Relaxed crystal structures

La2FeGaO6 (P21/c), relaxed in HSE06:
{"group": "P2_1/c", "cell": {"a": 5.522, "b": 5.55, "c": 9.571, "beta": 125.19}, "sites": [["La", "4e", 0.2578, 0.0326, 0.7502], ["Fe", "2a", 0, 0, 0], ["Ga", "2d", 0.5, 0, 0.5], ["O", "4e", 0.1759, 0.0153, 0.2517], ["O", "4e", 0.2601, 0.7152, 0.0406], ["O", "4e", 0.3249, 0.2183, 0.0407]]}

La3FeO6 (Cmc21), relaxed in HSE06:
{"group": "Cmc2_1", "cell": {"a": 9.391, "b": 11.815, "c": 5.692}, "sites": [["La", "8b", 0.194, 0.1072, 0], ["La", "4a", 0, 0.3952, 0.038], ["Fe", "4a", 0, 0.1922, 0.4633], ["O", "8b", 0.1595, 0.5115, 0.2663], ["O", "8b", 0.1517, 0.2608, 0.2976], ["O", "4a", 0, 0.0463, 0.3303], ["O", "4a", 0, 0.2136, 0.7918]]}

La2FeInO6 (P21/c), relaxed in HSE06:
{"group": "P2_1/n", "cell": {"a": 5.625, "b": 5.788, "c": 8.047, "beta": 90.28}, "sites": [["La", "4e", 0.9868, 0.0498, 0.2499], ["Fe", "2b", 0.5, 0, 0], ["In", "2c", 0, 0.5, 0], ["O", "4e", 0.0986, 0.4665, 0.2585], ["O", "4e", 0.6946, 0.289, 0.0543], ["O", "4e", 0.2113, 0.1958, 0.949]]}

BaLaFeTiO6 (Pma2), relaxed in HSE06:
{"group": "Pma2", "cell": {"a": 5.574, "b": 5.589, "c": 7.92}, "sites": [["La", "2c", 0.25, 0.7443, 0], ["Ba", "2c", 0.25, 0.7455, 0.4819], ["Fe", "2c", 0.25, 0.2503, 0.2367], ["Ti", "2c", 0.25, 0.2514, 0.7405], ["O", "2c", 0.25, 0.2943, -0.0204], ["O", "2c", 0.25, 0.2272, 0.4974], ["O", "2a", 0, 0, 0.1999], ["O", "2b", 0, 0.5, 0.2316], ["O", "2a", 0, 0, 0.7704], ["O", "2b", 0, 0.5, 0.7347]]}

BaLaFeHfO6 (Pc), relaxed in HSE06:
{"group": "Pc", "cell": {"a": 8.159, "b": 5.704, "c": 5.688, "beta": 89.73}, "sites": [["La", "2a", 0, 0.7388, 0.27], ["Ba", "2a", 0.455, 0.7465, 0.2559], ["Fe", "2a", 0.223, 0.25, 0.2595], ["Hf", "2a", 0.728, 0.2503, 0.2575], ["O", "2a", 0.978, 0.3052, 0.2447], ["O", "2a", 0.4743, 0.2238, 0.2583], ["O", "2a", 0.1882, 1.0059, 0.0011], ["O", "2a", 0.2232, 0.5085, 1.014], ["O", "2a", 0.7662, 0.9458, 0.0605], ["O", "2a", 0.7239, 0.4409, 0.9468]]}

Y2FeGaO6 (P31m), relaxed in r2SCAN:
{"group": "P31m", "cell": {"a": 6.064, "c": 11.655}, "sites": [["Y", "1a", 0, 0, 0.276], ["Y", "1a", 0, 0, 0.7745], ["Y", "2b", "1/3", "2/3", 0.2344], ["Y", "2b", "1/3", "2/3", 0.732], ["Fe", "3c", 0.3342, 0, 0.0002], ["Ga", "3c", 0.6658, 0, 0.5002], ["O", "3c", 0.3072, 0, 0.1645], ["O", "3c", 0.3592, 0, 0.8371], ["O", "3c", 0.6935, 0, 0.6616], ["O", "3c", 0.6405, 0, 0.3398], ["O", "1a", 0, 0, 0.4788], ["O", "1a", 0, 0, 0.9788], ["O", "2b", "1/3", "2/3", 0.0178], ["O", "2b", "1/3", "2/3", 0.518]]}

La2FeGaO6 (R32), relaxed in HSE06:
{"group": "R32", "cell": {"a": 5.555, "c": 26.744}, "sites": [["La", "3a", 0, 0, 0], ["La", "3b", 0, 0, 0.5], ["La", "6c", 0, 0, 0.2508], ["Fe", "6c", 0, 0, 0.125], ["Ga", "6c", 0, 0, 0.3749], ["O", "9d", 0.5674, 0, 0], ["O", "9e", 0.5678, 0, 0.5], ["O", "18f", 0.4303, -0.0031, 0.2505]]}

La2FeAlO6 (R32), relaxed in r2SCAN:
{"group": "R32", "cell": {"a": 5.479, "c": 26.601}, "sites": [["La", "3a", 0, 0, 0], ["La", "3b", 0, 0, 0.5], ["La", "6c", 0, 0, 0.251], ["Fe", "6c", 0, 0, 0.1238], ["Al", "6c", 0, 0, 0.3738], ["O", "9d", 0.5492, 0, 0], ["O", "9e", 0.5575, 0, 0.5], ["O", "18f", 0.4412, -0.0102, 0.2521]]}

La3SmFe2Ga2O12 (R32), relaxed in r2SCAN:
{"group": "R32", "cell": {"a": 5.547, "c": 26.633}, "sites": [["Sm", "3a", 0, 0, 0], ["La", "3b", 0, 0, 0.5], ["La", "6c", 0, 0, 0.2509], ["Fe", "6c", 0, 0, 0.1245], ["Ga", "6c", 0, 0, 0.3742], ["O", "9d", 0.5803, 0, 0], ["O", "9e", 0.5663, 0, 0.5], ["O", "18f", 0.432, -0.0014, 0.2515]]}

La4Fe2GaAlO12 (R32), relaxed in HSE06:
{"group": "R32", "cell": {"a": 5.512, "c": 53.273}, "sites": [["La", "3a", 0, 0, 0], ["La", "3b", 0, 0, 0.5], ["La", "6c", 0, 0, 0.124], ["La", "6c", 0, 0, 0.2508], ["La", "6c", 0, 0, 0.3746], ["Al", "6c", 0, 0, 0.0619], ["Fe", "6c", 0, 0, 0.1877], ["Ga", "6c", 0, 0, 0.3122], ["Fe", "6c", 0, 0, 0.4365], ["O", "9d", 0.5601, 0, 0], ["O", "18f", 0.4445, 0.0066, 0.375], ["O", "18f", 0.5659, 0.0104, 0.2512], ["O", "18f", 0.4348, -0.0002, 0.1243], ["O", "9e", 0.5676, 0, 0.5]]}

La2FeGaO6 (P21/c), relaxed in HSE06:
{"group": "P2_1/c", "cell": {"a": 7.814, "b": 5.522, "c": 5.548, "beta": 89.92}, "sites": [["La", "4e", 0.2489, 0.9926, 0.032], ["Ga", "2c", 0, 0.5, 0], ["Fe", "2d", 0.5, 0.5, 0], ["O", "4e", 0.2469, 0.0755, 0.4849], ["O", "4e", 0.0413, 0.7198, 0.281], ["O", "4e", 0.4604, 0.7163, 0.2845]]}

Ac2FeGaO6 (R32), relaxed in r2SCAN:
{"group": "R32", "cell": {"a": 5.625, "c": 27.357}, "sites": [["Ac", "3a", 0, 0, 0], ["Ac", "3b", 0, 0, 0.5], ["Ac", "6c", 0, 0, 0.2506], ["Fe", "6c", 0, 0, 0.1251], ["Ga", "6c", 0, 0, 0.3749], ["O", "9d", 0.5375, 0, 0], ["O", "9e", 0.5376, 0, 0.5], ["O", "18f", 0.4602, -0.0034, 0.2505]]}

LaAc3Fe2Ga2O12 (R32), relaxed in r2SCAN:
{"group": "R32", "cell": {"a": 5.61, "c": 27.225}, "sites": [["La", "3a", 0, 0, 0], ["Ac", "3b", 0, 0, 0.5], ["Ac", "6c", 0, 0, 0.2508], ["Fe", "6c", 0, 0, 0.1246], ["Ga", "6c", 0, 0, 0.3745], ["O", "9d", 0.5589, 0, 0], ["O", "9e", 0.5403, 0, 0.5], ["O", "18f", 0.4556, -0.0022, 0.2512]]}

NdAc3Fe2Ga2O12 (R32), relaxed in HSE06:
{"group": "R32", "cell": {"a": 5.595, "c": 27.058}, "sites": [["Nd", "3a", 0, 0, 0], ["Ac", "3b", 0, 0, 0.5], ["Ac", "6c", 0, 0, 0.2511], ["Fe", "6c", 0, 0, 0.1243], ["Ga", "6c", 0, 0, 0.3743], ["O", "9d", 0.5705, 0, 0], ["O", "9e", 0.5444, 0, 0.5], ["O", "18f", 0.4516, -0.0007, 0.2517]]}
